Relaxed surfaces of GdLiBe2Hg16Se20 (P-4)

Miller indices refer to the conventional cell with roughly a = 9.5 Å, c = 12.1 Å. A slab's termination, or an adsorbate's site, needn't be the most stable one. Unless it was free, the lattice is the bulk crystal's, which may come from another functional.

A (101) slab (4 Be, 2 Gd, 32 Hg, 2 Li and 40 Se atoms, net moment 14 μB), relaxed in r2SCAN+rVV10 with the first 34 atoms held:
80
Lattice="9.5294 0 0 0 15.3655 0 0 0 29.8694" pbc="T T F"
Be 4.765 4.132 11.905
Hg 3.787 0.035 12.134
Se 1.858 13.618 12.242
Se 0.96 9.431 12.613
Hg 2.965 11.306 12.713
Se 0 5.4 12.907
Hg 2.084 7.038 13.111
Se 8.676 1.065 13.186
Hg 0.949 2.945 13.261
Se 7.672 12.559 13.581
Li 0 14.183 13.777
Se 5.62 4.108 13.991
Se 6.416 8.399 14.188
Hg 8.447 10.155 14.255
Hg 7.446 5.976 14.454
Se 4.765 15.266 14.634
Hg 6.656 1.736 14.704
Se 3.936 10.908 15.165
Hg 5.743 12.865 15.341
Se 3.113 7.338 15.53
Be 4.765 8.869 15.65
Se 2.034 2.905 15.784
Hg 3.909 4.831 15.876
Se 0.854 14.126 16.1
Hg 2.873 0.393 16.403
Se 0 10.145 16.659
Hg 2.044 11.885 16.788
Se 8.569 6.043 16.897
Hg 1.083 7.809 17.223
Se 7.496 1.713 17.291
Gd 0 3.546 17.515
Se 5.593 8.868 17.745
Se 6.409 13.083 17.925
Hg 8.58 14.633 17.912
Se 3.794 1.243 7.578
Se 2.977 13.274 7.921
Se 2.012 8.916 8.28
Se 1.028 4.729 8.457
Be 4.248 14.805 8.706
Se 9.43 0.631 8.816
Hg 5.304 2.643 8.88
Hg 3.41 11.047 9.031
Se 8.547 11.971 9.115
Hg 1.789 2.342 9.314
Hg 2.515 6.635 9.398
Se 7.48 7.638 9.532
Hg 0.965 13.74 9.727
Gd 9.455 9.545 9.998
Hg 8.896 5.546 10.277
Se 5.655 14.755 10.368
Se 6.608 3.747 10.65
Hg 7.795 1.176 10.712
Se 4.893 10.535 11.093
Hg 6.865 12.38 11.052
Se 4.023 6.213 11.5
Hg 5.974 8.106 11.566
Se 3.101 2.608 11.714
Se 4.974 4.599 18.357
Hg 7.539 10.643 18.423
Se 3.886 0.32 18.831
Hg 6.758 6.721 18.78
Se 3.346 11.857 19.144
Hg 5.718 2.19 19.3
Hg 2.838 5.417 19.443
Be 4.709 13.66 19.379
Se 1.841 7.749 19.772
Hg 1.681 1.259 19.926
Hg 4.173 9.102 19.964
Se 0.89 3.669 20.179
Hg 1.088 11.541 20.184
Se 0.33 14.451 20.366
Se 8.437 10.632 20.921
Li 9.22 8.23 21.007
Hg 7.558 14.969 21.177
Se 7.282 6.721 21.307
Hg 7.519 4.276 21.394
Se 5.21 13.986 21.539
Se 6.517 2.036 21.786
Hg 5.441 11.563 21.988
Se 5.061 9.195 22.351

A (101) slab (4 Be, 2 Gd, 32 Hg, 2 Li and 40 Se atoms, net moment 14 μB), relaxed in r2SCAN+rVV10 with the first 34 atoms held:
80
Lattice="9.5294 0 0 0 15.3655 0 0 0 30.1511" pbc="T T F"
Se 3.909 6.157 11.932
Hg 5.621 8.157 12.201
Se 3.12 2.599 12.281
Be 4.765 4.132 12.436
Hg 3.787 0.035 12.666
Se 1.858 13.618 12.774
Se 0.96 9.431 13.144
Hg 2.965 11.306 13.244
Se 0 5.4 13.439
Hg 2.084 7.038 13.643
Se 8.676 1.065 13.717
Hg 0.949 2.945 13.793
Se 7.672 12.559 14.113
Li 0 14.183 14.309
Se 5.62 4.108 14.523
Se 6.416 8.399 14.719
Hg 8.447 10.155 14.787
Hg 7.446 5.976 14.986
Hg 6.656 1.736 15.236
Se 4.765 15.266 15.165
Se 3.936 10.908 15.697
Hg 5.743 12.865 15.873
Se 3.113 7.338 16.062
Be 4.765 8.869 16.182
Se 2.034 2.905 16.316
Hg 3.909 4.831 16.407
Se 0.854 14.126 16.632
Hg 2.873 0.393 16.934
Se 0 10.145 17.19
Hg 2.044 11.885 17.319
Se 8.569 6.043 17.429
Se 7.496 1.713 17.822
Hg 1.083 7.809 17.755
Gd 0 3.546 18.047
Se 4.672 5.661 7.575
Se 3.854 1.298 8.146
Se 3.062 13.386 8.461
Se 2.181 8.941 8.716
Hg 5.094 3.385 8.857
Se 0.888 4.633 8.949
Hg 6.32 6.798 8.945
Be 4.353 14.904 9.285
Se 9.442 0.679 9.379
Hg 2.696 6.44 9.438
Hg 3.491 11.118 9.469
Se 8.601 12.01 9.56
Hg 1.929 2.285 9.812
Hg 1.013 13.825 10.239
Gd 0.204 9.696 10.458
Se 7.837 7.647 10.685
Hg 8.861 4.905 10.924
Se 5.691 14.718 10.963
Se 6.483 3.618 11.084
Hg 7.707 1.151 11.218
Se 4.931 10.61 11.592
Hg 7.035 12.372 11.574
Se 5.731 8.965 18.218
Se 6.437 13.048 18.423
Hg 8.632 14.578 18.554
Se 4.94 4.743 18.85
Hg 7.694 10.788 19.087
Se 4.201 0.394 19.321
Hg 6.683 6.78 19.349
Hg 3.651 9.552 19.599
Se 3.107 12.106 19.803
Hg 6.11 2.545 19.896
Hg 2.778 5.43 20.009
Be 4.951 13.692 19.988
Hg 2.016 0.163 20.449
Se 1.871 7.811 20.366
Se 1.171 3.383 20.609
Hg 0.755 12.111 20.915
Se 9.327 14.735 21.131
Li 9.16 8.304 21.446
Hg 8.656 4.617 21.459
Se 8.378 10.619 21.568
Se 7.313 6.679 21.849
Se 5.532 13.437 22.031
Hg 6.298 0.362 22.299
Se 6.555 2.835 22.395

A (102) slab (6 Be, 3 Gd, 48 Hg, 3 Li and 60 Se atoms, net moment 21 μB), relaxed in r2SCAN+rVV10 with the first 50 atoms held:
120
Lattice="9.5294 0 0 0 22.5505 0 0 0 30.6485" pbc="T T F"
Se 0.854 8.84 11.945
Se 0.96 20.063 12.192
Hg 2.873 10.28 12.771
Hg 7.446 16.194 12.784
Hg 7.485 4.845 12.896
Hg 2.965 21.8 12.908
Se 2.034 12.855 13.02
Se 1.858 1.586 13.23
Se 6.409 7.251 13.32
Se 6.416 18.568 13.336
Hg 3.787 3.304 13.719
Hg 3.909 14.642 13.745
Hg 8.58 8.718 13.822
Se 7.496 11.231 14.047
Hg 8.447 20.202 13.981
Se 7.672 0.143 14.143
Se 3.12 5.85 14.206
Se 3.113 17.122 14.251
Li 0 1.61 14.866
Be 4.765 7.245 14.861
Gd 0 12.886 14.866
Be 4.765 18.527 14.871
Se 8.676 3.926 15.052
Se 3.909 9.322 15.056
Se 8.569 15.447 15.111
Se 3.936 20.61 15.09
Hg 0.949 5.675 15.747
Hg 5.743 22.399 15.905
Se 4.765 2.348 16.033
Hg 5.621 11.12 15.973
Hg 1.083 17.005 16.004
Se 4.765 13.636 16.052
Se 0 8.109 16.227
Se 0 19.396 16.246
Hg 6.656 4.056 16.707
Se 5.62 6.531 16.821
Se 5.593 17.831 16.847
Hg 2.044 20.995 16.944
Se 0.854 0.786 17.038
Hg 2.084 9.587 16.962
Hg 6.565 15.35 16.987
Se 0.96 12.01 17.285
Hg 2.873 2.226 17.865
Hg 7.446 8.14 17.877
Hg 2.965 13.746 18.001
Hg 7.485 19.342 17.99
Se 2.034 4.801 18.114
Se 1.858 16.083 18.324
Se 6.416 10.514 18.429
Se 6.409 21.748 18.414
Se 1.96 9.584 7.704
Se 2.185 20.779 7.769
Se 6.313 4.042 8.126
Se 6.229 15.444 8.113
Hg 2.798 0.495 8.465
Se 7.456 8.256 8.69
Se 7.299 19.486 8.717
Se 2.96 2.984 8.817
Hg 3.044 11.604 8.792
Hg 3.145 7.772 8.858
Hg 7.523 13.522 8.886
Se 3.008 14.122 8.91
Hg 7.583 2.182 9.088
Hg 7.985 5.85 9.245
Hg 7.95 17.099 9.314
Li 0.029 9.421 9.487
Gd 0.144 20.62 9.571
Be 4.783 3.932 9.774
Be 4.703 15.347 9.817
Se 3.878 17.405 9.806
Se 8.807 11.861 10.152
Se 4.123 6.062 10.345
Se 8.886 0.604 10.423
Hg 1.08 13.847 10.657
Se 4.528 21.734 10.736
Se 4.649 10.432 10.819
Hg 5.526 19.242 10.815
Hg 1.523 2.485 10.871
Hg 6.166 8.175 10.888
Se 9.493 4.779 11.079
Se 0.031 16.237 11.15
Hg 6.501 12.035 11.706
Se 5.618 14.567 11.745
Se 5.617 3.217 11.758
Hg 2.315 17.811 11.783
Hg 1.886 6.413 11.913
Hg 6.267 0.452 12.047
Hg 3.844 17.704 18.843
Hg 8.571 0.646 18.928
Hg 4.02 6.342 18.966
Se 7.613 3.214 19.157
Hg 8.45 12.014 19.193
Se 7.854 14.601 19.163
Se 3.29 20.328 19.195
Se 3.267 9.026 19.277
Gd 0.081 4.947 20.064
Be 4.831 10.521 20.078
Be 4.813 21.898 20.058
Se 3.683 1.286 20.221
Li 0.025 16.162 20.221
Se 8.844 18.6 20.206
Se 8.596 7.493 20.252
Se 3.83 12.615 20.264
Hg 5.56 14.511 20.35
Hg 1.027 9.342 20.44
Hg 1.131 20.703 20.41
Hg 5.279 3.265 20.452
Se 5.217 17.022 21.13
Se 4.672 5.611 21.394
Hg 6.982 19.793 21.374
Hg 6.009 7.777 21.499
Se 9.136 22.405 21.49
Se 9.289 11.236 21.581
Hg 1.487 13.124 21.567
Hg 0.911 1.957 21.75
Hg 3 16.359 21.939
Se 5.672 10.176 21.999
Se 5.248 21.325 22.093
Se 1.463 4.268 22.297
Se 0.847 15.415 22.545

A (210) slab (6 Be, 3 Gd, 48 Hg, 3 Li and 60 Se atoms, net moment 21 μB), relaxed in r2SCAN+rVV10 with the first 40 atoms held:
120
Lattice="12.0536 0 0 0 21.3084 0 0 0 26.4462" pbc="T T F"
Se 4.318 10.648 11.952
Se 10.31 10.627 11.97
Hg 0.008 8.639 12.075
Hg 12.045 12.619 12.126
Hg 5.963 12.745 12.106
Se 4.646 6.393 12.241
Se 10.65 6.393 12.241
Hg 6.091 8.658 12.202
Gd 0 17.047 12.241
Li 6.027 17.047 12.241
Se 4.631 19.09 12.174
Se 10.477 19.295 12.191
Hg 6.091 4.127 12.281
Se 10.477 14.798 12.292
Se 4.631 15.003 12.308
Hg 5.963 0.04 12.376
Hg 12.045 0.166 12.357
Hg 0.008 4.146 12.407
Se 4.318 2.137 12.531
Se 10.31 2.158 12.512
Hg 8.89 10.609 14.249
Se 1.744 0.271 14.345
Hg 8.944 6.349 14.276
Se 1.576 8.473 14.255
Hg 3.11 10.751 14.328
Se 7.422 17.114 14.284
Hg 3.163 19.3 14.327
Se 7.736 0.289 14.366
Be 3.02 2.131 14.372
Be 9.034 2.131 14.372
Se 1.744 3.99 14.399
Se 7.736 3.972 14.378
Hg 3.163 6.27 14.417
Se 1.403 12.785 14.372
Se 7.408 12.785 14.372
Hg 3.11 14.82 14.416
Se 7.422 8.456 14.46
Hg 8.89 14.961 14.495
Se 1.576 17.097 14.489
Hg 8.944 19.221 14.468
Se 4.426 6.503 7.576
Se 3.891 2.428 7.712
Se 10.513 14.706 7.695
Se 4.542 14.921 7.733
Se 4.307 19.21 7.667
Se 10.282 19.223 7.685
Se 11.065 6.087 7.864
Gd 0.937 4.011 7.988
Se 10.895 2.266 8.056
Li 5.541 4.349 8.169
Se 4.158 10.65 8.165
Se 10.198 10.574 8.164
Hg 11.434 17.021 8.344
Hg 5.259 0.205 8.416
Hg 11.693 8.506 8.529
Hg 5.675 17.17 8.533
Hg 5.717 8.573 8.567
Hg 5.652 12.727 8.582
Hg 11.716 21.088 8.604
Hg 11.749 12.611 8.654
Se 7.388 4.351 9.941
Hg 9.303 6.181 9.924
Hg 3.44 6.64 9.925
Hg 9.052 14.812 9.881
Se 1.524 16.957 9.943
Hg 8.741 19.32 9.906
Se 7.369 0.268 10.03
Hg 3.312 14.837 10.041
Hg 3.096 19.184 10.029
Hg 9.158 2.426 10.058
Se 7.83 8.629 10.105
Se 1.769 8.793 10.109
Be 9.036 10.548 10.054
Be 3.027 10.648 10.062
Se 7.761 12.462 10.123
Hg 3.207 2.354 10.207
Se 1.793 12.557 10.164
Se 1.595 0.078 10.253
Se 7.566 16.984 10.27
Se 1.684 4.564 10.472
Se 10.45 2.054 16.13
Se 4.399 2.121 16.15
Se 4.692 10.564 16.417
Se 10.546 10.795 16.421
Hg 0.219 0.046 16.529
Hg 0.112 4.084 16.542
Hg 6.081 4.218 16.531
Se 10.497 6.232 16.542
Se 4.731 6.502 16.51
Gd 0.004 8.503 16.533
Se 4.656 19.199 16.519
Se 10.643 19.222 16.521
Hg 6.17 0.113 16.572
Hg 6.175 16.987 16.618
Li 6.177 8.566 16.719
Hg 6.036 12.797 16.737
Hg 0.092 12.933 16.725
Se 4.391 14.937 16.717
Se 10.412 14.968 16.672
Hg 0.05 17.055 16.799
Hg 2.616 2.07 18.033
Hg 8.672 2.119 17.995
Hg 2.699 10.88 18.042
Be 2.692 14.932 18.033
Be 8.726 14.943 18.012
Hg 2.691 6.273 18.057
Hg 8.41 6.467 18.229
Hg 8.521 10.792 18.186
Hg 2.621 19.037 18.161
Hg 8.579 19.05 18.197
Se 1.56 8.605 18.799
Se 1.684 13.153 18.795
Se 7.693 13.194 18.756
Se 1.684 16.69 18.818
Se 7.683 16.686 18.772
Se 1.366 4.213 18.869
Se 7.363 4.17 18.856
Se 7.381 8.665 18.949
Se 1.409 21.228 18.879
Se 7.446 21.276 18.869

A (100) slab (4 Be, 2 Gd, 32 Hg, 2 Li and 40 Se atoms, net moment 14 μB), relaxed in r2SCAN+rVV10 with the first 48 atoms held:
80
Lattice="9.5294 0 0 0 12.0536 0 0 0 35.3199" pbc="T T F"
Se 0.854 7.422 12.512
Se 0.96 1.576 12.688
Hg 5.743 5.963 12.699
Hg 5.621 12.045 12.738
Hg 8.447 3.163 13.528
Hg 8.58 8.944 13.619
Se 3.936 4.318 13.775
Se 3.909 10.31 13.768
Hg 2.044 6.091 14.441
Hg 2.084 0.008 14.563
Se 6.416 1.744 14.564
Se 6.409 7.736 14.591
Be 4.765 3.02 15.419
Se 0 4.646 15.419
Be 4.765 9.034 15.419
Se 0 10.65 15.419
Se 3.12 7.736 16.248
Hg 7.446 0.008 16.275
Se 3.113 1.744 16.275
Hg 7.485 6.091 16.397
Se 5.593 4.318 17.064
Se 5.62 10.31 17.071
Hg 0.949 8.944 17.219
Hg 1.083 3.163 17.311
Hg 3.787 5.963 18.14
Hg 3.909 12.045 18.1
Se 8.569 1.576 18.15
Se 8.676 7.422 18.326
Hg 6.656 8.89 19.101
Hg 6.565 3.11 19.235
Se 2.034 10.477 19.224
Se 1.858 4.631 19.33
Gd 0 0 20.184
Se 4.765 1.403 20.184
Li 0 6.027 20.184
Se 4.765 7.408 20.184
Se 7.672 4.631 21.038
Hg 2.965 3.11 21.133
Se 7.496 10.477 21.144
Hg 2.873 8.89 21.267
Se 0.854 7.422 22.042
Se 0.96 1.576 22.218
Hg 5.743 5.963 22.228
Hg 5.621 12.045 22.268
Hg 8.447 3.163 23.057
Hg 8.58 8.944 23.149
Se 3.936 4.318 23.304
Se 3.909 10.31 23.297
Hg 5.545 4.704 8.361
Se 8.588 7.13 8.494
Se 8.361 1.306 8.737
Hg 0.678 8.865 9.072
Hg 0.573 3.004 9.15
Se 2.255 4.696 9.66
Se 2.273 10.625 9.731
Hg 6.788 8.07 10.032
Hg 6.516 2.7 10.354
Li 0.213 5.945 10.532
Se 4.556 1.117 10.567
Se 4.513 7.11 10.579
Gd 0.019 11.898 10.78
Se 7.74 4.643 11.503
Se 7.425 10.311 11.534
Hg 3.106 3.086 11.577
Hg 2.993 8.856 11.781
Se 6.471 7.742 24.006
Hg 1.806 11.933 24.069
Se 6.45 1.664 24.205
Hg 1.676 6.076 24.196
Be 4.477 2.614 24.49
Be 4.818 8.891 24.851
Se 9.293 4.473 25.223
Se 0.118 10.33 25.215
Hg 7.397 11.502 25.352
Hg 7.02 5.562 25.622
Se 2.9 1.874 25.756
Se 3.396 7.376 25.807
Hg 4.165 11.934 26.426
Se 5.635 9.985 26.669
Se 4.756 5.703 26.791

A (001) slab (4 Be, 2 Gd, 32 Hg, 2 Li and 40 Se atoms, net moment 14 μB), relaxed in r2SCAN+rVV10 with the first 30 atoms held:
80
Lattice="13.4766 0 0 0 13.4766 0 0 0 27.5771" pbc="T T F"
Se 11.559 0.71 12.093
Se 3.369 3.369 12.078
Se 8.655 6.028 12.093
Se 4.821 7.448 12.093
Se 10.107 10.107 12.078
Se 1.917 12.767 12.093
Se 7.315 1.749 12.406
Se 12.9 4.99 12.406
Se 0.577 8.487 12.406
Se 6.162 11.728 12.406
Hg 2.797 1.266 13.561
Hg 12.051 2.767 13.614
Hg 8.163 3.971 13.614
Hg 3.941 5.472 13.561
Hg 9.536 8.004 13.561
Hg 5.313 9.506 13.614
Hg 1.425 10.709 13.614
Hg 10.679 12.211 13.561
Be 6.738 0 13.704
Be 0 6.738 13.704
Se 4.966 0.563 14.98
Se 1.773 6.176 14.98
Se 11.704 7.301 14.98
Se 8.511 12.914 14.98
Se 0.759 2.117 15.148
Se 5.979 4.621 15.148
Se 7.497 8.855 15.148
Se 12.718 11.36 15.148
Se 10.107 3.369 15.321
Se 3.369 10.107 15.321
Hg 4.089 5.451 8.919
Hg 9.387 8.026 8.919
Be 6.738 0 9.045
Se 4.817 0.659 9.014
Hg 12.096 2.606 8.961
Se 1.744 6.214 8.996
Se 11.732 7.263 8.996
Hg 1.38 10.871 8.961
Se 8.66 12.818 9.014
Se 0.947 1.903 9.091
Se 6.406 4.682 9.054
Se 7.071 8.795 9.054
Se 12.529 11.574 9.091
Se 9.798 3.449 9.161
Se 3.679 10.028 9.161
Hg 1.227 4.078 10.544
Hg 12.25 9.399 10.544
Li 0 0 10.553
Hg 5.552 2.753 10.587
Li 6.738 6.738 10.564
Hg 7.925 10.723 10.587
Hg 9.35 1.293 10.707
Hg 10.847 5.401 10.705
Hg 2.63 8.075 10.705
Hg 4.126 12.183 10.707
Gd 0 0 16.705
Hg 9.192 1.311 16.688
Hg 5.433 2.519 16.691
Hg 1.441 4.207 16.698
Hg 11.08 5.4 16.691
Gd 6.738 6.738 16.701
Hg 2.396 8.076 16.691
Hg 12.035 9.27 16.698
Hg 8.044 10.957 16.691
Hg 4.285 12.166 16.688
Se 3.55 3.69 18.304
Se 9.927 9.786 18.304
Se 11.438 0.956 18.377
Se 8.963 6.293 18.354
Se 4.514 7.184 18.354
Se 2.039 12.521 18.377
Hg 2.744 1.392 18.473
Se 7.274 1.687 18.522
Hg 8.113 3.994 18.522
Se 12.932 4.781 18.505
Be 0 6.738 18.466
Se 0.544 8.696 18.505
Hg 5.363 9.483 18.522
Se 6.202 11.789 18.522
Hg 10.733 12.084 18.473
